Relaxed surfaces of ThSnN (P4/nmm)

Miller indices refer to the conventional cell with roughly a = 4.1 Å, c = 8.2 Å. A slab's termination, or an adsorbate's site, needn't be the most stable one. Unless it was free, the lattice is the bulk crystal's, which may come from another functional.

A (001) slab (2 N, 2 Sn and 2 Th atoms), relaxed in RPBE with the first 2 atoms held:
6
Lattice="4.1478 0 0 0 4.1478 0 0 0 21.5031" pbc="T T F"
Sn 1.037 1.037 6.52
Sn 3.111 3.111 7.75
Th 1.037 1.037 10.071
N 3.111 1.037 11.311
N 1.037 3.111 11.311
Th 3.111 3.111 12.304

A (001) slab (2 N, 2 Sn and 2 Th atoms), relaxed in RPBE with the first 4 atoms held:
6
Lattice="4.1478 0 0 0 4.1478 0 0 0 21.5031" pbc="T T F"
Th 3.111 3.111 6.58
N 3.111 1.037 7.583
N 1.037 3.111 7.583
Th 1.037 1.037 8.809
Sn 3.111 3.111 11.074
Sn 1.037 1.037 12.447

A (001) slab with O added as an adsorbate (4 N, 1 O, 4 Sn and 4 Th atoms), relaxed in RPBE with the first 4 atoms held:
13
Lattice="4.1478 4.1478 0 -4.1478 4.1478 0 0 0 21.5031" pbc="T T F"
Sn 1.037 1.037 6.52
Sn 1.037 5.185 6.52
Sn -1.037 3.111 7.75
Sn 3.111 3.111 7.75
Th 0.917 1.038 10.242
Th 1.157 5.186 10.242
N -1.037 5.186 11.085
N -3.111 3.112 11.437
N 1.037 3.112 11.437
N -1.037 1.038 11.494
Th -1.037 3.339 12.505
Th -1.037 7.033 12.505
O -1.037 5.186 13.814

A (001) slab with N2Th2 beyond the crystal's formula (4 N, 2 Sn and 4 Th atoms), relaxed in r2SCAN:
10
Lattice="4.1051 0 0 0 4.1051 0 0 0 26.1508" pbc="T T F"
Th 1.026 1.026 7.982
N 3.079 1.026 9.011
N 1.026 3.079 9.011
Th 3.079 3.079 10.248
Sn 1.026 1.026 12.522
Sn 3.079 3.079 13.629
Th 1.026 1.026 15.903
N 3.079 1.026 17.14
N 1.026 3.079 17.14
Th 3.079 3.079 18.169

A (001) slab with Sn2 beyond the crystal's formula (8 N, 10 Sn and 8 Th atoms), relaxed in r2SCAN:
26
Lattice="4.1051 0 0 0 8.2102 0 0 0 33.3071" pbc="T T F"
Sn 1.026 3.084 7.369
Sn 3.079 1.614 9.041
Sn 3.079 4.55 9.045
Th 1.026 7.183 11.355
Th 1.026 3.079 11.488
N 3.079 7.183 12.429
N 1.026 0.98 12.52
N 1.026 5.177 12.522
N 3.079 3.079 12.667
Th 3.079 0.989 13.685
Th 3.079 5.168 13.688
Sn 1.026 3.072 16.077
Sn 1.026 7.19 16.087
Sn 3.079 1.033 17.23
Sn 3.079 5.126 17.22
Th 1.026 3.116 19.622
Th 1.026 7.147 19.619
N 1.026 1.026 20.64
N 3.079 3.125 20.787
N 3.079 7.138 20.785
N 1.026 5.132 20.878
Th 3.079 1.026 21.819
Th 3.079 5.133 21.953
Sn 1.026 2.491 24.266
Sn 1.026 7.765 24.262
Sn 3.079 1.021 25.938

A (001) slab with Sn2 beyond the crystal's formula (2 N, 4 Sn and 2 Th atoms), relaxed in r2SCAN:
8
Lattice="4.1051 0 0 0 4.1051 0 0 0 25.0367" pbc="T T F"
Sn 1.026 1.026 7.77
Sn 3.079 3.079 8.898
Th 1.026 1.026 11.391
N 3.079 1.026 12.518
N 1.026 3.079 12.518
Th 3.079 3.079 13.645
Sn 1.026 1.026 16.139
Sn 3.079 3.079 17.267
